Relaxed point defects in PrPdSb (P63/mmc)

Each is one defect in a periodic cell, named by the atoms that it adds and removes. Nearby atoms may have rearranged, and its site needn't be the most stable one. Unless it was free, the lattice is the bulk crystal's, which may come from another functional.

One interstitial H atom (HPd6Pr6Sb6), relaxed in r2SCAN with the lattice free:
19
Lattice="-6.8476 -3.9535 0 6.8476 -3.9535 0 0 0 8.3375" pbc="T T T"
Sb -2.306 -6.543 1.937
Sb -0.023 -2.59 1.937
Pd -4.589 -5.219 2.056
Pd -0.018 -5.228 2.056
Pd 4.536 -5.228 2.056
Sb 2.259 -6.543 2.246
Pr -0.026 -7.862 4.105
Pr -2.303 -3.909 4.105
Pr 2.259 -3.904 4.105
Sb -4.589 -5.254 6.065
Sb -0.048 -5.211 6.065
Sb 4.566 -5.211 6.065
Pd -2.306 -6.543 6.357
Pd 2.259 -6.543 6.356
Pd -0.023 -2.59 6.357
H 2.259 -6.543 8.065
Pr 0.063 -7.811 8.273
Pr 2.259 -4.007 8.273
Pr -2.393 -3.857 8.273
